Relaxed structures from a DFT study of interstitial O in amorphous Ga-Zn oxide (Ga:Zn = 1:1)

They can include metastable forms and reference structures, such as a clean host or a free molecule. Learned potentials proposed many of the starting structures, and made any amorphous part.

A periodic cell (Ga36O91Zn36), relaxed in r2SCAN:
163
Lattice="12.65 0 0 0 12.65 0 0 0 12.65" pbc="T T T"
O 5.452 3.541 0.144
O 7.894 7.163 0.09
O 7.25 9.994 0.195
O 10.2 9.227 0.345
Zn 10.667 0.149 0.408
O 5.737 0.66 0.443
O 4.683 10.878 0.407
Ga 6.535 8.331 0.61
Ga 4.005 12.627 0.56
O 11.214 6.629 0.696
Ga 9.346 3.204 0.824
Ga 3.961 4.274 0.945
Zn 6.96 11.817 0.912
O 10.734 1.988 1.035
O 2.622 2.99 1.12
Zn 9.546 7.52 1.064
Zn 2.396 9.309 1.131
Ga 6.273 2.263 1.179
O 0.881 10.594 1.209
O 1.101 5.799 1.32
Zn 11.691 9.87 1.258
O 4.11 10.194 1.589
O 7.981 2.386 1.825
O 9.796 4.648 1.896
Ga 11.948 5.54 1.997
O 11.313 11.842 2.01
O 3.977 5.658 2.114
O 3.434 0.328 2.275
O 0.64 1.145 2.294
O 6.228 8.243 2.419
Ga 0.481 11.95 2.407
Ga 2.389 1.805 2.509
Ga 11.734 2.198 2.516
Ga 2.3 6.358 2.561
O 2.3 8.193 2.697
O 5.317 2.487 2.776
O 12.385 3.888 2.818
O 6.487 11.944 2.862
Zn 5.504 6.556 2.976
O 9.159 7.257 2.99
Ga 8.661 5.407 3.138
O 11.693 9.236 3.133
O 6.808 5.104 3.19
Zn 5.226 10.107 3.222
Zn 5.114 0.559 3.322
Zn 10.433 11.058 3.517
O 8.85 10.087 3.571
Zn 8.541 1.921 3.713
O 11.811 6.422 3.679
Zn 0.897 9.27 3.792
Ga 10.698 7.896 3.91
Zn 7.71 8.536 3.863
O 1.019 11.261 4.02
O 9.107 0.138 4.12
O 10.688 2.195 4.084
Ga 6.087 3.608 4.056
O 2.294 2.437 4.205
O 2.003 5.591 4.219
Zn 1.06 3.865 4.296
Ga 7.738 11.439 4.251
O 3.71 10.182 4.443
Zn 10.98 4.107 4.747
O 9.267 4.819 4.744
Zn 3.319 8.382 4.699
O 6.512 9.95 4.664
O 4.635 6.915 4.773
O 7.322 2.701 5.042
O 4.403 0.709 5.142
O 4.638 3.812 5.218
Zn 0.455 6.456 5.231
O 1.468 8.213 5.338
O 11.172 11.609 5.264
Ga 10.598 0.779 5.353
Zn 3.53 5.402 5.408
O 7.538 7.315 5.366
Ga 3.606 2.324 5.501
O 12.562 4.424 5.739
O 10.623 8.395 5.695
Zn 3.449 11.557 5.662
Ga 0.374 11.816 5.666
O 12.507 1.036 5.981
Ga 5.949 6.943 6.124
O 7.37 12.041 6.073
Zn 8.439 5.808 6.157
Zn 5.803 0.414 6.464
Zn 6.241 10.098 6.496
Zn 10.817 10.164 6.611
O 1.957 12.293 6.655
O 9.629 1.251 6.855
Zn 7.206 3.269 6.958
O 6.601 5.324 6.995
O 2.632 2.517 7.105
O 0.183 10.443 7.096
O 4.83 11.358 7.105
Ga 1.203 1.29 7.231
O 12.56 6.831 7.207
Zn 0.979 8.563 7.173
O 3.14 5.619 7.264
Ga 10.802 7.394 7.263
O 5.184 8.096 7.322
O 9.804 5.919 7.44
Ga 8.588 12.449 7.4
O 5.997 1.905 7.617
Zn 12.617 4.864 7.598
O 9.571 10.982 7.768
O 7.133 9.766 8.123
Zn 3.497 7.292 8.221
Ga 2.996 4.07 8.274
Zn 10.066 2.253 8.475
O 10.436 8.667 8.52
Ga 1.109 11.297 8.539
O 8.481 3.478 8.691
O 2.141 8.566 8.673
O 0.56 0.497 8.822
O 11.351 3.792 8.842
Zn 5.96 5.372 8.819
Ga 8.795 9.559 8.845
O 1.292 4.18 8.88
Ga 4.487 11.185 8.874
Ga 6.072 8.485 9.037
O 7.876 0.236 9.064
Zn 9.801 5.005 9.092
O 4.534 4.136 9.249
Ga 6.305 1.165 9.268
O 2.746 11.591 9.306
O 4.974 6.928 9.603
O 4.931 9.706 9.826
O 10.462 1.011 9.866
O 7.728 8.09 9.852
O 5.071 12.637 9.865
O 0.415 10.356 9.995
Zn 11.314 9.517 10.116
Ga 0.026 3.759 10.152
Zn 3.219 0.549 10.263
Ga 12.159 0.757 10.394
O 7.11 5.267 10.428
Ga 1.44 8.621 10.429
O 9.492 10.371 10.443
Ga 7.832 3.559 10.479
Zn 9.133 12.447 10.478
O 6.352 2.472 10.557
O 9.892 6.195 10.636
O 3.228 2.359 10.774
O 12.336 8.038 10.905
Ga 4.711 3.392 10.959
Ga 8.139 6.704 10.966
O 2.388 7.087 11.006
O 0.29 2.264 11.134
Ga 4.166 6.703 11.247
O 12.608 5.106 11.36
Ga 11.476 6.549 11.525
Zn 4.238 9.641 11.566
O 9.074 3.334 11.72
O 2.31 9.626 11.832
O 12.091 12.253 11.8
O 3.632 5.004 11.878
Zn 1.125 11.257 11.88
Zn 1.62 5.725 12.106
O 2.507 0.136 12.167
Zn 1.894 2.108 12.164
Ga 8.949 10.27 12.227
O 4.981 7.946 12.334
O 8.874 12.138 12.475

A periodic cell (Ga36O91Zn36), relaxed in HSE06:
163
Lattice="12.65 0 0 0 12.65 0 0 0 12.65" pbc="T T T"
O 5.44 3.531 0.142
O 7.896 7.173 0.079
O 7.255 9.994 0.203
O 10.201 9.222 0.344
Zn 10.675 0.152 0.409
O 5.739 0.658 0.449
O 4.671 10.873 0.418
Ga 6.54 8.333 0.61
Ga 4.014 12.625 0.567
O 11.207 6.599 0.686
Ga 9.338 3.202 0.832
Ga 3.956 4.27 0.939
Zn 6.977 11.825 0.914
O 10.728 1.99 1.044
O 2.619 2.988 1.118
Zn 9.55 7.509 1.06
Zn 2.396 9.327 1.141
Ga 6.271 2.264 1.174
O 0.877 10.602 1.215
O 1.107 5.804 1.324
Zn 11.679 9.873 1.275
O 4.128 10.187 1.567
O 7.976 2.368 1.819
O 9.765 4.643 1.901
Ga 11.965 5.553 1.999
O 11.308 11.836 2.015
O 3.974 5.656 2.103
O 3.436 0.341 2.27
O 0.633 1.142 2.303
O 6.232 8.235 2.414
Ga 0.469 11.948 2.414
Ga 2.379 1.805 2.503
Ga 11.732 2.202 2.516
Ga 2.306 6.361 2.561
O 2.294 8.19 2.697
O 5.328 2.491 2.771
O 12.372 3.893 2.811
O 6.49 11.952 2.867
Zn 5.502 6.552 2.977
O 9.165 7.257 2.99
Ga 8.656 5.413 3.145
O 11.687 9.235 3.141
O 6.808 5.104 3.197
Zn 5.231 10.12 3.225
Zn 5.113 0.571 3.319
Zn 10.429 11.067 3.534
O 8.849 10.093 3.579
Zn 8.536 1.909 3.71
O 11.817 6.435 3.671
Zn 0.89 9.268 3.797
Ga 10.694 7.898 3.912
Zn 7.705 8.542 3.858
O 1.003 11.261 4.024
O 9.109 0.136 4.133
O 10.697 2.187 4.086
Ga 6.087 3.608 4.053
O 2.293 2.449 4.191
O 2.008 5.595 4.214
Zn 1.056 3.877 4.284
Ga 7.738 11.439 4.254
O 3.716 10.182 4.442
Zn 10.974 4.101 4.735
O 9.272 4.839 4.748
Zn 3.312 8.385 4.694
O 6.517 9.96 4.667
O 4.635 6.915 4.778
O 7.326 2.712 5.033
O 4.406 0.718 5.141
O 4.634 3.804 5.208
Zn 0.455 6.459 5.227
O 1.467 8.216 5.344
O 11.174 11.615 5.278
Ga 10.604 0.782 5.363
Zn 3.535 5.4 5.406
O 7.525 7.32 5.363
Ga 3.595 2.323 5.489
O 12.556 4.43 5.726
O 10.621 8.395 5.695
Zn 3.456 11.559 5.66
Ga 0.373 11.819 5.671
O 12.508 1.033 5.991
Ga 5.947 6.942 6.127
O 7.371 12.049 6.076
Zn 8.436 5.824 6.156
Zn 5.796 0.413 6.469
Zn 6.258 10.116 6.5
Zn 10.82 10.169 6.623
O 1.957 12.296 6.638
O 9.637 1.243 6.862
Zn 7.185 3.272 6.953
O 6.597 5.325 6.996
O 2.629 2.512 7.096
O 0.189 10.449 7.104
O 4.832 11.357 7.104
Ga 1.21 1.278 7.229
O 12.547 6.831 7.202
Zn 0.972 8.56 7.178
O 3.145 5.612 7.262
Ga 10.797 7.398 7.259
O 5.187 8.077 7.335
Ga 8.589 12.449 7.401
O 9.785 5.945 7.452
O 6.008 1.896 7.624
Zn 12.612 4.861 7.586
O 9.558 10.979 7.769
O 7.137 9.75 8.121
Zn 3.5 7.283 8.231
Ga 2.995 4.066 8.265
Zn 10.06 2.25 8.486
O 10.435 8.675 8.51
Ga 1.101 11.296 8.552
O 8.482 3.476 8.705
O 2.128 8.542 8.683
O 0.559 0.491 8.818
O 11.353 3.798 8.838
Zn 5.952 5.373 8.826
Ga 8.793 9.555 8.847
O 1.292 4.174 8.863
Ga 4.485 11.182 8.867
Ga 6.071 8.485 9.038
O 7.881 0.236 9.064
Zn 9.798 5.004 9.086
O 4.525 4.133 9.246
Ga 6.316 1.164 9.273
O 2.747 11.597 9.284
O 4.973 6.928 9.616
O 7.724 8.086 9.848
O 4.931 9.71 9.82
O 5.079 12.631 9.848
O 10.47 1.004 9.869
O 0.414 10.352 10.001
Ga 0.032 3.765 10.137
Zn 11.316 9.5 10.112
Zn 3.243 0.539 10.271
Ga 12.164 0.765 10.392
O 7.117 5.268 10.424
Ga 1.44 8.617 10.439
O 9.487 10.357 10.446
Ga 7.828 3.56 10.485
Zn 9.144 12.43 10.47
O 6.347 2.478 10.551
O 9.89 6.194 10.635
O 3.236 2.355 10.772
O 12.337 8.027 10.907
Ga 4.707 3.392 10.954
Ga 8.139 6.705 10.962
O 2.397 7.098 11.033
O 0.299 2.272 11.115
O 12.617 5.111 11.34
Ga 4.169 6.705 11.258
Ga 11.474 6.538 11.518
Zn 4.241 9.636 11.563
O 9.052 3.332 11.734
O 2.311 9.628 11.833
O 12.109 12.273 11.802
O 3.641 5.005 11.877
Zn 1.132 11.258 11.886
Zn 1.619 5.727 12.106
O 2.528 0.135 12.164
Zn 1.902 2.101 12.153
Ga 8.95 10.261 12.229
O 4.992 7.947 12.331
O 8.886 12.126 12.471

A periodic cell (Ga36O91Zn36, charge -1, net moment 1 μB), relaxed in r2SCAN:
163
Lattice="12.65 0 0 0 12.65 0 0 0 12.65" pbc="T T T"
O 7.883 7.152 0.084
O 5.468 3.561 0.153
O 7.321 9.96 0.301
Zn 10.662 0.16 0.414
O 10.232 9.247 0.357
Ga 6.517 8.325 0.595
O 5.622 0.685 0.689
O 11.189 6.632 0.692
Ga 3.965 12.287 0.722
Ga 9.328 3.22 0.845
Zn 6.764 11.769 0.782
Ga 3.953 4.265 0.943
O 10.71 1.996 1.058
O 2.59 3.021 1.138
Zn 9.533 7.548 1.053
Ga 6.24 2.29 1.242
Zn 2.566 9.435 1.181
O 1.076 5.832 1.323
Zn 11.73 9.874 1.275
O 0.918 10.591 1.262
O 4.17 10.512 1.485
O 7.959 2.441 1.862
O 9.788 4.667 1.91
Ga 11.927 5.564 2.006
O 11.328 11.851 2.013
O 3.962 5.67 2.091
O 0.626 1.177 2.318
O 3.367 0.324 2.377
O 6.175 8.248 2.397
Ga 0.502 11.979 2.418
Ga 2.39 1.83 2.523
Ga 11.725 2.217 2.528
Ga 2.296 6.389 2.543
O 2.352 8.22 2.686
O 5.269 2.569 2.822
O 12.361 3.914 2.832
O 6.496 11.958 2.881
Zn 5.479 6.558 2.96
O 9.138 7.286 2.981
Ga 8.654 5.433 3.148
O 11.702 9.249 3.148
Zn 5.171 10.197 3.147
O 6.804 5.135 3.217
Zn 5.114 0.593 3.277
Zn 10.425 11.09 3.512
Zn 8.531 1.911 3.713
O 11.781 6.449 3.683
O 8.886 10.059 3.701
Zn 7.656 8.543 3.841
Zn 0.925 9.297 3.77
Ga 10.669 7.936 3.915
O 1.01 11.282 4.039
O 9.111 0.137 4.123
O 10.685 2.209 4.1
Ga 6.082 3.645 4.096
O 2.291 2.482 4.219
O 1.988 5.623 4.205
Ga 7.723 11.432 4.245
Zn 1.052 3.894 4.296
O 3.665 10.2 4.387
O 6.453 9.945 4.615
Zn 10.978 4.126 4.749
Zn 3.337 8.392 4.672
O 9.273 4.854 4.752
O 4.621 6.9 4.761
O 7.339 2.726 5.043
O 4.413 0.735 5.134
Zn 0.436 6.485 5.221
O 4.638 3.841 5.27
O 1.475 8.229 5.327
O 11.172 11.618 5.276
Ga 10.607 0.788 5.359
Zn 3.493 5.413 5.417
O 7.526 7.319 5.361
Ga 3.608 2.339 5.502
Zn 3.436 11.591 5.595
O 12.559 4.446 5.745
O 10.631 8.389 5.713
Ga 0.371 11.822 5.687
O 12.51 1.044 6.001
Ga 5.941 6.906 6.105
O 7.368 12.02 6.072
Zn 8.448 5.836 6.17
Zn 5.791 0.393 6.46
Zn 6.236 10.072 6.459
Zn 10.808 10.163 6.6
O 1.968 12.296 6.652
O 9.628 1.25 6.856
Zn 7.242 3.264 6.957
O 6.617 5.31 6.999
O 4.81 11.328 7.039
O 2.632 2.515 7.112
O 0.179 10.451 7.113
O 12.571 6.832 7.21
Zn 0.98 8.578 7.159
Ga 1.217 1.278 7.251
O 3.136 5.606 7.282
Ga 10.813 7.387 7.278
O 5.167 8.05 7.294
Ga 8.594 12.435 7.387
O 9.815 5.91 7.451
O 6.036 1.897 7.594
Zn 12.643 4.864 7.61
O 9.574 10.972 7.777
O 7.139 9.718 8.078
Zn 3.483 7.293 8.237
Ga 3.005 4.05 8.282
Zn 10.084 2.237 8.48
O 10.427 8.649 8.535
Ga 1.107 11.288 8.572
O 8.497 3.462 8.704
O 2.111 8.551 8.676
O 0.538 0.477 8.819
Zn 5.947 5.327 8.817
Ga 8.786 9.541 8.844
Ga 4.449 11.139 8.805
O 11.369 3.782 8.853
O 1.305 4.172 8.903
Ga 6.063 8.444 8.99
O 7.911 0.239 9.052
Zn 9.812 4.987 9.101
Ga 6.332 1.156 9.242
O 4.538 4.072 9.264
O 2.743 11.573 9.333
O 4.969 6.874 9.59
O 4.816 9.594 9.674
O 5.109 12.589 9.741
O 7.705 8.071 9.844
O 10.485 1.018 9.884
O 0.4 10.342 10.017
Zn 11.303 9.499 10.131
Ga 0.041 3.734 10.172
Ga 12.18 0.744 10.413
O 7.109 5.241 10.422
Ga 1.437 8.61 10.445
O 9.476 10.342 10.449
Zn 3.367 0.382 10.494
Ga 7.838 3.537 10.491
Zn 9.157 12.436 10.466
O 6.374 2.426 10.572
O 9.883 6.188 10.634
O 3.288 2.251 10.845
O 12.329 8.013 10.899
Ga 4.723 3.338 10.984
Ga 8.125 6.689 10.961
O 2.377 7.056 10.981
O 0.328 2.241 11.152
Ga 4.155 6.688 11.237
O 12.596 5.084 11.377
Ga 11.468 6.532 11.527
Zn 4.236 9.651 11.496
O 9.081 3.356 11.737
O 2.308 9.598 11.847
O 12.082 12.235 11.814
O 3.617 4.989 11.875
Zn 1.119 11.228 11.911
Zn 1.616 5.713 12.112
O 4.993 11.254 12.14
Zn 1.932 2.022 12.207
O 2.47 0.062 12.296
O 4.973 7.955 12.3
Ga 8.973 10.297 12.254
O 8.891 12.158 12.435

A periodic cell (Ga36O91Zn36, charge -1, net moment 1 μB), relaxed in HSE06:
163
Lattice="12.65 0 0 0 12.65 0 0 0 12.65" pbc="T T T"
O 5.451 3.545 0.149
O 7.886 7.165 0.071
O 7.328 9.963 0.308
Zn 10.669 0.161 0.418
O 10.236 9.239 0.355
Ga 6.523 8.331 0.595
O 5.632 0.673 0.688
O 11.184 6.599 0.683
Ga 3.979 12.292 0.721
Zn 6.809 11.782 0.816
Ga 9.315 3.217 0.853
Ga 3.947 4.262 0.939
O 10.701 1.998 1.067
O 2.587 3.018 1.135
Zn 9.538 7.535 1.051
Ga 6.234 2.283 1.236
Zn 2.57 9.46 1.193
O 1.087 5.839 1.327
Zn 11.72 9.877 1.293
O 0.913 10.601 1.266
O 4.186 10.524 1.451
O 7.95 2.418 1.855
O 9.753 4.661 1.913
Ga 11.951 5.579 2.007
O 11.323 11.845 2.019
O 3.961 5.667 2.083
O 0.618 1.174 2.323
O 3.37 0.338 2.366
O 6.181 8.24 2.391
Ga 0.49 11.978 2.425
Ga 2.381 1.829 2.517
Ga 11.722 2.22 2.527
Ga 2.306 6.396 2.544
O 2.348 8.222 2.684
O 5.276 2.569 2.816
O 12.348 3.919 2.823
O 6.505 11.975 2.892
Zn 5.479 6.555 2.962
O 9.146 7.286 2.982
Zn 5.175 10.204 3.141
O 6.802 5.134 3.225
Ga 8.648 5.438 3.155
O 11.698 9.248 3.156
Zn 5.108 0.601 3.277
Zn 10.423 11.096 3.532
Zn 8.524 1.9 3.711
O 11.792 6.463 3.673
O 8.88 10.069 3.693
Zn 7.654 8.552 3.842
Zn 0.922 9.297 3.775
Ga 10.668 7.936 3.917
O 0.995 11.283 4.042
O 9.115 0.137 4.142
O 10.696 2.2 4.103
Ga 6.08 3.643 4.09
O 2.288 2.491 4.205
O 1.995 5.628 4.2
Zn 1.048 3.907 4.282
Ga 7.723 11.434 4.252
O 3.673 10.201 4.387
O 6.46 9.957 4.618
Zn 10.973 4.118 4.733
Zn 3.333 8.397 4.673
O 9.281 4.874 4.755
O 4.622 6.901 4.767
O 7.34 2.738 5.035
O 4.412 0.742 5.135
Zn 0.439 6.487 5.218
O 4.632 3.83 5.257
O 1.474 8.23 5.332
O 11.174 11.623 5.291
Ga 10.611 0.79 5.37
Zn 3.499 5.411 5.414
O 7.514 7.321 5.356
Ga 3.596 2.338 5.49
Zn 3.443 11.588 5.598
O 12.554 4.453 5.732
O 10.627 8.391 5.712
Ga 0.371 11.825 5.693
O 12.511 1.04 6.014
Ga 5.939 6.905 6.107
O 7.369 12.029 6.077
Zn 8.443 5.847 6.169
Zn 5.784 0.393 6.464
Zn 6.249 10.091 6.463
Zn 10.81 10.168 6.615
O 1.967 12.296 6.641
O 9.636 1.241 6.866
Zn 7.22 3.264 6.953
O 6.612 5.309 7
O 4.813 11.33 7.044
O 2.629 2.509 7.103
O 0.186 10.455 7.121
O 12.555 6.832 7.204
Zn 0.974 8.572 7.165
Ga 1.224 1.265 7.252
O 3.14 5.598 7.28
Ga 10.806 7.392 7.272
O 5.171 8.033 7.306
Ga 8.592 12.437 7.391
O 9.793 5.937 7.464
O 6.043 1.887 7.604
Zn 12.635 4.861 7.597
O 9.561 10.97 7.781
O 7.144 9.705 8.077
Zn 3.487 7.285 8.247
Ga 3.002 4.046 8.272
Zn 10.077 2.234 8.494
O 10.426 8.66 8.523
Ga 1.098 11.284 8.585
O 8.496 3.459 8.718
O 2.099 8.529 8.685
O 0.542 0.472 8.82
O 11.369 3.788 8.85
Zn 5.939 5.33 8.823
Ga 8.784 9.539 8.847
Ga 4.448 11.139 8.804
O 1.302 4.165 8.884
Ga 6.062 8.446 8.991
O 7.911 0.237 9.057
Zn 9.807 4.986 9.094
Ga 6.335 1.151 9.249
O 4.527 4.074 9.262
O 2.742 11.576 9.314
O 4.969 6.877 9.602
O 4.82 9.599 9.672
O 5.11 12.586 9.736
O 7.704 8.066 9.837
O 10.49 1.008 9.886
O 0.397 10.336 10.021
Zn 11.304 9.482 10.126
Ga 0.046 3.74 10.157
Ga 12.184 0.751 10.412
O 7.117 5.242 10.42
Zn 3.371 0.384 10.48
Ga 7.831 3.538 10.496
Ga 1.435 8.606 10.453
O 9.473 10.33 10.453
Zn 9.163 12.421 10.462
O 6.365 2.434 10.564
O 9.881 6.185 10.635
O 3.287 2.253 10.833
O 12.329 8.001 10.901
Ga 4.715 3.337 10.977
Ga 8.126 6.69 10.956
O 2.387 7.068 11.003
O 0.334 2.25 11.134
Ga 4.16 6.689 11.246
O 12.608 5.088 11.357
Ga 11.467 6.52 11.52
Zn 4.229 9.636 11.494
O 9.056 3.346 11.751
O 2.304 9.6 11.847
O 12.098 12.254 11.817
O 3.624 4.992 11.877
Zn 1.128 11.234 11.92
Zn 1.617 5.715 12.111
O 5.01 11.243 12.132
Zn 1.938 2.018 12.195
O 2.495 0.062 12.287
O 4.985 7.952 12.299
Ga 8.976 10.285 12.257
O 8.903 12.143 12.438

A periodic cell (Ga36O91Zn36, charge -1, net moment 1 μB), relaxed in HSE06:
163
Lattice="12.65 0 0 0 12.65 0 0 0 12.65" pbc="T T T"
O 5.385 3.44 0.129
O 7.863 7.188 0.064
O 7.195 10.032 0.147
Zn 10.728 0.177 0.348
O 10.158 9.193 0.321
O 5.646 0.483 0.467
Ga 6.513 8.359 0.567
O 11.165 6.54 0.678
Ga 3.966 12.305 0.731
Ga 9.235 3.135 0.804
Zn 7.106 11.896 0.919
Ga 3.926 4.213 0.961
Zn 9.523 7.479 1.05
O 4.289 10.489 0.952
O 1.131 0.724 1.067
O 10.69 1.99 1.068
Ga 6.174 2.132 1.134
Zn 2.538 9.466 1.133
O 2.561 3.007 1.154
Zn 11.673 9.845 1.224
O 0.869 10.511 1.193
O 1.135 5.877 1.281
O 7.906 2.185 1.732
O 9.552 4.592 1.857
O 11.298 11.793 1.905
Ga 12.05 5.633 1.996
O 4.001 5.657 2.071
Ga 0.463 12.024 2.285
O 3.445 0.322 2.366
O 6.156 8.327 2.373
Ga 2.223 1.707 2.458
Ga 2.359 6.404 2.51
Ga 11.588 2.278 2.598
O 2.396 8.235 2.628
O 5.333 2.492 2.759
O 12.284 3.971 2.809
O 6.507 11.943 2.849
O 0.367 1.208 3.031
Zn 5.475 6.609 2.962
O 9.114 7.279 2.975
Zn 5.274 10.173 3.021
Ga 8.598 5.427 3.143
O 11.649 9.24 3.102
O 6.752 5.162 3.219
Zn 5.121 0.586 3.328
Zn 10.425 11.115 3.463
O 11.811 6.502 3.65
O 8.868 10.089 3.618
Zn 8.48 1.907 3.672
Zn 0.876 9.299 3.685
Ga 10.646 7.937 3.897
Zn 7.677 8.565 3.872
O 0.978 11.256 3.906
Ga 6.052 3.637 4.027
O 9.091 0.14 4.105
O 10.518 2.306 4.142
O 2.374 2.542 4.101
O 1.995 5.628 4.149
Zn 1.049 3.873 4.221
O 3.738 10.272 4.192
Ga 7.733 11.434 4.265
Zn 3.334 8.48 4.569
O 6.48 9.976 4.629
Zn 10.945 4.193 4.76
O 9.267 4.973 4.758
O 4.612 6.963 4.764
O 7.328 2.775 4.992
O 4.437 0.748 5.147
O 4.638 3.838 5.219
Zn 0.471 6.5 5.177
O 11.167 11.657 5.216
Ga 10.582 0.827 5.346
O 1.496 8.27 5.255
Ga 3.589 2.344 5.441
Zn 3.508 5.424 5.352
O 7.485 7.38 5.403
Zn 3.468 11.576 5.51
Ga 0.377 11.877 5.536
O 12.574 4.465 5.686
O 10.597 8.419 5.686
O 12.461 1.073 5.975
Ga 5.902 6.953 6.135
O 7.36 12.037 6.078
Zn 8.411 5.891 6.19
Zn 5.76 0.361 6.5
Zn 6.253 10.066 6.475
Zn 10.831 10.213 6.548
O 1.968 12.353 6.452
O 9.607 1.239 6.856
Zn 7.176 3.279 6.912
O 6.577 5.348 7.005
O 0.201 10.476 7.017
O 4.782 11.281 7.034
O 2.613 2.52 7.058
O 12.561 6.864 7.145
Zn 0.998 8.598 7.093
Ga 1.208 1.262 7.168
O 3.16 5.609 7.228
Ga 10.808 7.419 7.242
O 5.163 8.106 7.344
O 9.81 5.95 7.443
Ga 8.584 12.437 7.394
O 6.031 1.887 7.592
Zn 12.613 4.882 7.551
O 9.554 10.954 7.728
O 7.106 9.767 8.136
Ga 2.978 4.061 8.22
Zn 3.48 7.271 8.219
Zn 10.043 2.26 8.465
O 10.408 8.645 8.528
Ga 1.061 11.259 8.512
O 2.115 8.539 8.628
O 0.525 0.448 8.73
O 8.463 3.487 8.685
O 11.351 3.799 8.807
O 1.283 4.206 8.839
Zn 5.913 5.347 8.831
Ga 8.78 9.548 8.822
Ga 4.446 11.126 8.812
O 7.883 0.222 9.059
Zn 9.793 4.999 9.073
Ga 6.037 8.501 9.067
Ga 6.316 1.154 9.241
O 4.479 4.101 9.25
O 2.721 11.611 9.165
O 4.962 6.921 9.603
O 5.076 12.6 9.732
O 10.457 1.002 9.831
O 7.703 8.076 9.842
O 4.912 9.728 9.889
O 0.398 10.293 9.942
Ga 0.037 3.726 10.106
Zn 11.301 9.469 10.112
Zn 3.287 0.476 10.287
Ga 12.16 0.722 10.314
O 7.092 5.251 10.427
Ga 1.44 8.582 10.399
O 9.466 10.355 10.424
O 6.308 2.456 10.529
Ga 7.792 3.54 10.463
Zn 9.151 12.426 10.459
O 9.866 6.16 10.645
O 3.181 2.285 10.826
O 2.375 7.022 10.926
O 12.326 7.986 10.896
O 0.312 2.21 11.036
Ga 4.639 3.342 10.959
Ga 8.116 6.692 10.951
Ga 4.144 6.692 11.24
O 12.602 5.056 11.336
Ga 11.468 6.495 11.509
O 9.021 3.237 11.691
Zn 4.265 9.703 11.691
O 12.048 12.172 11.675
O 2.31 9.57 11.769
O 3.638 4.989 11.889
Zn 1.115 11.201 11.877
Zn 1.631 5.665 12.053
O 2.685 12.52 12.079
Zn 1.856 1.952 12.22
Ga 8.922 10.247 12.201
O 4.969 7.921 12.321
O 8.889 12.117 12.467
